Relaxed point defects in InSe (P-3m1)

Each is one defect in a periodic cell, named by the atoms that it adds and removes. Nearby atoms may have rearranged, and its site needn't be the most stable one. Unless it was free, the lattice is the bulk crystal's, which may come from another functional.

One interstitial Se atom (In24Se25, charge -1, atomic moments summing to 0.5 μB), relaxed in r2SCAN+rVV10:
49
Lattice="8.0608 0 -8.361 -4.0304 6.9808 -8.361 4.0304 6.9808 8.361" pbc="T T T"
In 4.035 7.017 -15.396
Se 2.173 8.273 -11.271
Se 3.981 4.613 -11.025
Se 6.087 8.196 -11.013
In 6.034 3.484 -9.803
In 0.862 6.487 -9.846
In 4.041 6.992 -9.848
In 6.025 10.521 -9.745
Se -0.936 7.53 -8.445
In 3.983 7.001 -7.056
In 1.923 3.497 -6.992
In 6.021 3.505 -7.023
In 8.017 6.996 -6.95
In 5.988 10.5 -6.974
In 1.91 10.447 -6.943
In -0.109 7.055 -6.109
Se 8.05 2.373 -5.762
Se 3.99 2.373 -5.746
Se 5.979 5.829 -5.743
Se 3.976 9.29 -5.743
Se 8.01 9.339 -5.734
Se 6.003 12.828 -5.732
Se 2.095 5.778 -5.612
Se -2.284 5.758 -5.409
Se -0.063 9.587 -5.406
Se 1.799 1.287 -2.992
Se 3.995 11.433 -2.892
Se -0.045 4.729 -2.662
Se 6.009 8.083 -2.659
Se 9.981 8.147 -2.677
Se 4.016 4.669 -2.637
Se 8.002 4.655 -2.607
Se 1.995 8.197 -2.562
Se -0.038 11.709 -2.621
In 1.986 3.382 -1.501
In 5.97 3.43 -1.375
In -0.015 6.999 -1.35
In 8.028 6.984 -1.373
In 5.988 10.418 -1.422
In 2.003 10.608 -1.375
In 4.001 6.974 -1.347
In 2.018 3.502 1.304
In 3.964 7.014 1.432
In 8.015 7.006 1.395
In 1.967 10.588 1.411
Se 6.006 5.83 2.639
Se 1.956 5.834 2.666
Se 3.94 9.363 2.661
In 4.092 7.114 6.89

One interstitial Se atom (In24Se25, charge -3, atomic moments summing to 0.5 μB), loosely relaxed in r2SCAN+rVV10:
49
Lattice="8.0608 0 -8.361 -4.0304 6.9808 -8.361 4.0304 6.9808 8.361" pbc="T T T"
In 3.795 7.162 -15.414
Se 1.994 8.009 -11.015
Se 5.994 8.129 -11.01
Se 4.164 4.531 -10.877
In -0.176 6.939 -9.929
In 4.027 6.895 -9.756
In 6.349 3.382 -9.66
In 6.088 10.438 -9.733
In -0.175 7.008 -7.146
In 8.064 6.975 -7.06
In 1.91 10.389 -7.07
In 3.981 6.915 -6.995
In 6.044 10.478 -6.958
In 1.981 3.445 -6.94
In 6.179 3.364 -6.876
Se 1.919 5.808 -5.789
Se 6.06 5.816 -5.78
Se -2.161 5.882 -5.805
Se 3.991 9.269 -5.81
Se 4.024 2.315 -5.694
Se 8.06 9.287 -5.728
Se 5.964 12.671 -5.553
Se 0.153 9.122 -5.538
Se 7.866 2.326 -5.129
Se 2.05 0.882 -3.127
Se 4.174 4.667 -2.889
Se -0.045 4.686 -2.821
Se -0.027 11.396 -2.824
Se 2.098 8.109 -2.68
Se 6.226 8.134 -2.684
Se 4.1 11.47 -2.653
Se 10.181 8.083 -2.599
Se 8.082 4.659 -2.541
In 5.956 3.406 -1.494
In 4.169 6.938 -1.495
In 0.02 6.958 -1.483
In 2.008 10.437 -1.436
In 8.181 6.99 -1.293
In 6.117 10.398 -1.347
In 2.103 4.692 -1.001
Se 1.737 2.275 -0.096
In 4.032 6.947 1.289
In 1.953 10.534 1.346
In 8.081 6.919 1.487
In 1.934 3.369 2.202
Se 5.985 5.701 2.587
Se 3.947 9.289 2.61
Se 2.01 5.937 2.745
In 4.284 6.812 6.848

In in place of one Se atom (In25Se23, charge -1), loosely relaxed in r2SCAN+rVV10:
48
Lattice="8.0608 0 -8.361 -4.0304 6.9808 -8.361 4.0304 6.9808 8.361" pbc="T T T"
In 4.046 6.931 -15.028
Se 5.985 8.172 -11.157
Se 2.016 8.154 -11.109
Se 4.115 4.616 -10.995
In -0.036 6.989 -9.782
In 4.015 6.973 -9.823
In 6.057 10.485 -9.846
In 6.049 3.495 -9.452
In 1.947 3.491 -7.051
In 6.035 10.42 -7.072
In 2.047 10.486 -7.061
In 0.009 6.985 -6.988
In 3.978 7.008 -7.05
In 8.014 7.004 -7.006
In 5.988 3.484 -6.591
Se 2.029 5.794 -5.763
Se 4.03 9.309 -5.791
Se 8.054 9.339 -5.771
Se 3.799 2.257 -5.691
Se -1.871 5.666 -5.687
Se 5.959 5.999 -5.694
Se 0.197 9.281 -5.699
Se 5.928 12.632 -5.708
In 8.085 2.309 -5.266
Se 8.064 4.655 -2.763
Se 3.993 4.639 -2.689
Se 2.002 8.126 -2.707
Se 6.071 8.163 -2.712
Se -0.004 11.702 -2.69
Se 4.019 11.651 -2.71
Se 1.946 1.204 -2.537
Se 0.004 4.574 -2.501
Se 10.145 8.189 -2.497
In 6.04 3.511 -1.474
In 4.053 6.983 -1.466
In 1.993 10.472 -1.469
In 6.051 10.494 -1.458
In -0.026 6.974 -1.446
In 8.076 6.999 -1.412
In 2.073 3.506 -1.156
In 4.052 7.03 1.304
In 2.022 10.435 1.305
In 8.038 6.942 1.384
In 2.047 3.506 1.681
Se 5.991 5.793 2.599
Se 2.051 6.019 2.621
Se 4.011 9.313 2.606
In 4.047 6.944 7.214

In in place of one Se atom (In25Se23, charge -3), relaxed in r2SCAN+rVV10:
48
Lattice="8.0608 0 -8.361 -4.0304 6.9808 -8.361 4.0304 6.9808 8.361" pbc="T T T"
In 4.003 7.317 -15.16
Se 3.981 4.687 -11.155
Se 1.949 8.148 -10.962
Se 6.093 8.077 -11.008
In 4.012 6.931 -9.801
In 6.1 10.466 -9.836
In -0.113 6.991 -9.707
In 5.982 3.58 -9.615
In 6.049 10.469 -7.066
In 2.034 3.488 -7.033
In 4.031 6.941 -7.029
In 8.083 6.948 -6.959
In 1.982 10.475 -7.005
In -0.076 6.978 -6.932
In 6.344 3.334 -6.8
Se 2.008 5.805 -5.766
Se 4.036 9.296 -5.828
Se 8.042 9.315 -5.77
Se 5.979 12.72 -5.785
Se 3.96 2.358 -5.721
Se -2.026 5.728 -5.711
Se 6.019 5.893 -5.742
Se 0.088 9.289 -5.708
In 8.031 2.308 -4.754
Se 4.074 4.677 -2.77
Se -0.002 11.595 -2.803
Se 2.033 8.119 -2.672
Se 6.07 8.183 -2.679
Se 3.992 11.651 -2.661
Se 1.956 1.17 -2.624
Se 0.057 4.59 -2.6
Se 8.073 4.715 -2.629
Se 10.108 8.213 -2.604
In 1.961 10.471 -1.451
In 6.012 3.55 -1.412
In 0.063 6.889 -1.367
In 4.07 6.955 -1.449
In 8.109 7.079 -1.362
In 6.062 10.523 -1.445
In 2.123 3.494 -1.225
In 4.016 6.967 1.326
In 1.982 10.487 1.326
In 8.047 7.026 1.41
In 1.724 3.297 1.6
Se 4.02 9.317 2.54
Se 6.018 5.816 2.613
Se 2.066 5.876 2.633
In 4.012 6.901 7.1

In in place of one Se atom (In25Se23, charge +2, atomic moments summing to 0.6 μB), relaxed in r2SCAN+rVV10:
48
Lattice="8.0608 0 -8.361 -4.0304 6.9808 -8.361 4.0304 6.9808 8.361" pbc="T T T"
In 4.238 7.195 -15.481
Se 4.023 4.679 -10.968
Se 5.928 8.219 -11.024
Se 2.047 8.167 -10.934
In 6.118 3.455 -9.953
In -0.069 6.941 -9.758
In 4.038 6.967 -9.634
In 6.094 10.509 -9.648
In 5.925 3.575 -7.137
In 1.988 3.467 -6.956
In 0.028 6.961 -6.953
In 8.041 6.97 -7.04
In 4.023 7.037 -6.857
In 1.986 10.472 -6.86
In 6.109 10.542 -6.868
Se 6.212 12.988 -5.786
Se 4.094 2.338 -5.731
Se -2.02 5.814 -5.743
Se 2.017 5.794 -5.68
Se 6.077 5.779 -5.716
Se -0.075 9.278 -5.687
Se 8.093 9.256 -5.701
Se 4.054 9.378 -5.628
In 7.854 2.459 -4.546
Se 2.068 1.124 -2.826
Se 0.02 4.679 -2.797
Se 10.051 8.102 -2.768
Se 4.084 4.656 -2.693
Se 2.017 8.151 -2.721
Se 6.034 8.161 -2.701
Se -0.011 11.592 -2.688
Se 4.042 11.634 -2.687
Se 8.053 4.624 -2.553
In 2.026 3.445 -1.589
In 0.01 6.988 -1.491
In 4.023 6.99 -1.425
In 8.033 7.067 -1.395
In 2.029 10.459 -1.418
In 6.019 10.459 -1.382
In 5.988 3.514 -1.265
In 1.928 3.193 1.21
In 4.011 6.91 1.363
In 8.086 6.97 1.396
In 2.023 10.438 1.372
Se 1.933 5.591 2.467
Se 6.055 5.84 2.673
Se 4.019 9.235 2.653
In 4.062 6.992 6.795

In in place of one Se atom (In25Se23, charge -2, atomic moments summing to 0.6 μB), loosely relaxed in r2SCAN+rVV10:
48
Lattice="8.0608 0 -8.361 -4.0304 6.9808 -8.361 4.0304 6.9808 8.361" pbc="T T T"
In 4.037 7.108 -15.062
Se 4.066 4.636 -11.063
Se 1.988 8.141 -11.067
Se 6.047 8.125 -11.102
In 6.074 10.475 -9.857
In 4.019 6.956 -9.831
In -0.061 6.992 -9.746
In 6.022 3.521 -9.514
In 4.003 6.984 -7.055
In 6.041 10.448 -7.081
In 2.018 10.479 -7.058
In 1.982 3.495 -7.044
In -0.029 6.984 -6.959
In 8.049 6.984 -6.977
In 6.126 3.424 -6.665
Se 2.026 5.805 -5.768
Se 4.032 9.308 -5.822
Se 8.045 9.338 -5.772
Se 3.853 2.301 -5.691
Se -1.929 5.689 -5.686
Se 5.978 5.966 -5.716
Se 0.157 9.289 -5.706
Se 5.948 12.669 -5.743
In 8.056 2.328 -4.996
Se 4.019 4.649 -2.731
Se 8.065 4.679 -2.724
Se 2.015 8.122 -2.694
Se 6.073 8.169 -2.701
Se -0.002 11.661 -2.741
Se 4.008 11.651 -2.69
Se 1.95 1.19 -2.568
Se 0.024 4.576 -2.53
Se 10.133 8.193 -2.529
In 6.029 3.517 -1.472
In 4.06 6.966 -1.469
In 1.98 10.472 -1.466
In 6.055 10.502 -1.455
In 0.012 6.94 -1.402
In 8.086 7.02 -1.385
In 2.092 3.499 -1.178
In 4.035 6.996 1.307
In 2.002 10.463 1.311
In 8.036 6.983 1.402
In 1.904 3.414 1.659
Se 5.999 5.794 2.599
Se 2.061 5.963 2.633
Se 4.012 9.312 2.569
In 4.04 6.925 7.179

Se in place of one In atom (In23Se25, charge -1), loosely relaxed in r2SCAN+rVV10:
48
Lattice="8.0608 0 -8.361 -4.0304 6.9808 -8.361 4.0304 6.9808 8.361" pbc="T T T"
Se 2.01 8.139 -11.07
Se 6.059 8.113 -11.086
Se 4.056 4.621 -11.015
In 4.037 6.981 -9.814
In 6.04 10.437 -9.823
In 0.041 6.974 -9.747
In 6.049 3.504 -9.628
Se 8.031 13.181 -7.086
In 2 3.524 -6.972
In 0.127 7.018 -6.987
In 4.08 6.991 -7.033
In 8.072 7.025 -6.977
In 2.021 10.503 -7.004
In 6.025 10.453 -7.047
In 6.144 3.452 -6.839
Se 5.818 12.787 -5.855
Se 4.008 9.295 -5.752
Se 3.99 2.355 -5.697
Se -1.716 5.804 -5.664
Se 2.12 5.841 -5.716
Se 6.059 5.88 -5.72
Se 0.041 9.338 -5.729
Se 8.064 9.37 -5.741
Se 8.049 2.387 -5.525
Se 8.051 4.686 -2.68
Se 2.009 8.136 -2.686
Se 6.001 8.169 -2.716
Se 0 11.575 -2.732
Se 4.039 11.646 -2.684
Se -0.005 4.624 -2.605
Se 3.985 4.606 -2.624
Se 10.097 8.145 -2.551
Se 1.953 1.132 -2.492
In 6.056 3.482 -1.422
In -0.004 6.984 -1.401
In 4.019 6.969 -1.426
In 7.995 7.003 -1.431
In 2.016 10.463 -1.411
In 6.042 10.473 -1.4
In 1.983 3.494 -1.247
In 7.899 7.079 1.319
In 3.998 6.991 1.353
In 2.024 10.559 1.374
In 1.9 3.448 1.533
Se 5.988 5.834 2.643
Se 4.044 9.291 2.619
Se 2.009 5.88 2.652
In 3.974 6.837 7.049

Se in place of one In atom (In23Se25, charge -3), loosely relaxed in r2SCAN+rVV10:
48
Lattice="8.0608 0 -8.361 -4.0304 6.9808 -8.361 4.0304 6.9808 8.361" pbc="T T T"
Se 4.059 4.627 -11.001
Se 1.977 8.132 -10.975
Se 6.072 8.191 -10.968
In 4.037 6.973 -9.791
In 6.103 3.427 -9.708
In -0.078 6.977 -9.71
In 6.067 10.513 -9.637
Se 8.114 0.764 -7.832
In 2.05 3.452 -6.976
In 4.025 6.946 -7.029
In 8.056 6.912 -6.951
In 1.943 10.416 -6.981
In 6.262 3.241 -6.937
In -0.234 6.861 -6.922
In 6.041 10.591 -6.853
Se 1.996 5.806 -5.802
Se 5.998 5.772 -5.801
Se 3.982 9.256 -5.766
Se 4.077 2.336 -5.72
Se -0.046 9.224 -5.736
Se 8.02 9.245 -5.71
Se -1.984 5.737 -5.453
Se 6.017 12.727 -5.475
Se 8.04 2.689 -5.178
Se 2.174 1.233 -2.883
Se 9.956 8.201 -2.843
Se 4.044 4.677 -2.675
Se 0.012 11.552 -2.687
Se 0.045 4.629 -2.632
Se 6.094 8.127 -2.607
Se 2.023 8.181 -2.586
Se 3.996 11.598 -2.597
Se 8.084 4.733 -2.524
In 6.034 3.503 -1.391
In 0.009 6.957 -1.361
In 4.056 6.981 -1.382
In 6.065 10.47 -1.385
In 2.047 3.445 -1.349
In 8.151 7.05 -1.253
In 1.999 10.501 -1.247
In 1.777 3.102 1.394
In 4.01 6.936 1.375
In 8.25 6.923 1.525
In 1.959 10.583 1.541
Se 2.034 5.711 2.532
Se 6.041 5.779 2.589
Se 4.047 9.267 2.605
In 4.067 7.073 6.523

Se in place of one In atom (In23Se25, charge -5), loosely relaxed in r2SCAN+rVV10:
48
Lattice="8.0608 0 -8.361 -4.0304 6.9808 -8.361 4.0304 6.9808 8.361" pbc="T T T"
Se 2.152 8.225 -11.18
Se 4.017 4.669 -11
Se 6.102 8.213 -10.952
In 6.088 3.504 -9.795
In 4.002 7.036 -9.806
In 6.067 10.566 -9.686
In -0.075 7.54 -9.57
Se 8.128 0.61 -7.91
In 6.391 2.961 -7.086
In 4.003 6.853 -7.034
In 8.069 6.867 -6.971
In 1.87 10.251 -7.038
In 2.062 3.466 -6.874
In -0.288 6.461 -6.857
In 6.004 10.526 -6.904
Se 6.029 5.626 -5.95
Se 4.157 2.247 -5.781
Se 3.972 9.196 -5.803
Se -0.035 9.047 -5.726
Se 7.943 9.179 -5.712
Se 2.148 5.742 -5.57
Se 5.978 12.646 -5.503
Se 8.119 2.63 -5.232
Se -2.168 5.68 -5.132
Se 2.01 1.311 -3.128
Se 9.886 8.238 -2.882
Se 0.025 11.584 -2.705
Se 0.101 4.695 -2.603
Se 4.072 4.731 -2.639
Se 8.101 4.803 -2.585
Se 6.068 8.245 -2.536
Se 2.067 8.339 -2.509
Se 3.985 11.869 -2.424
In 2.108 3.361 -1.382
In 6.076 3.483 -1.44
In 0.07 7.032 -1.362
In 4.056 7.052 -1.347
In 8.12 7.085 -1.257
In 5.994 10.631 -1.276
In 2.027 10.712 -1.124
In 1.881 3.015 1.367
In 4.014 6.921 1.398
In 8.181 6.813 1.515
In 1.893 10.655 1.667
Se 2.047 5.664 2.513
Se 6.005 5.654 2.568
Se 4.004 9.256 2.625
In 4.039 7.138 6.381

Se in place of one In atom (In23Se25, charge -2, atomic moments summing to 0.6 μB), loosely relaxed in r2SCAN+rVV10:
48
Lattice="8.0608 0 -8.361 -4.0304 6.9808 -8.361 4.0304 6.9808 8.361" pbc="T T T"
Se 4.058 4.615 -10.968
Se 1.999 8.144 -11.025
Se 6.053 8.192 -10.987
In -0.039 6.978 -9.77
In 4.026 6.985 -9.792
In 6.096 3.467 -9.679
In 6.044 10.499 -9.636
Se -3.476 7.372 -7.59
In 1.991 3.473 -6.958
In -0.176 6.909 -6.987
In 8.058 6.939 -6.968
In 3.98 6.987 -7.022
In 1.949 10.445 -6.985
In 6.127 3.446 -6.886
In 6.031 10.589 -6.843
Se 1.987 5.819 -5.766
Se 5.981 5.86 -5.753
Se -0.062 9.255 -5.762
Se 4.023 2.352 -5.716
Se 3.969 9.283 -5.742
Se 8.034 9.255 -5.7
Se -1.965 5.731 -5.525
Se 6.021 12.753 -5.499
Se 7.983 2.586 -5.357
Se 2.147 1.218 -2.887
Se -0.008 4.654 -2.674
Se 4.03 4.674 -2.669
Se 10.04 8.158 -2.665
Se -0.008 11.56 -2.671
Se 8.078 4.702 -2.575
Se 6.1 8.129 -2.603
Se 2.015 8.17 -2.625
Se 3.999 11.598 -2.642
In 2.014 3.454 -1.422
In 6.036 3.493 -1.402
In -0.004 6.978 -1.386
In 4.043 6.992 -1.394
In 6.033 10.47 -1.374
In 2.005 10.489 -1.304
In 8.104 6.991 -1.239
In 1.806 3.18 1.345
In 4 6.941 1.374
In 8.198 6.918 1.547
In 1.97 10.521 1.482
Se 2.013 5.719 2.536
Se 6.011 5.788 2.622
Se 4.012 9.261 2.638
In 4.149 7.017 6.673
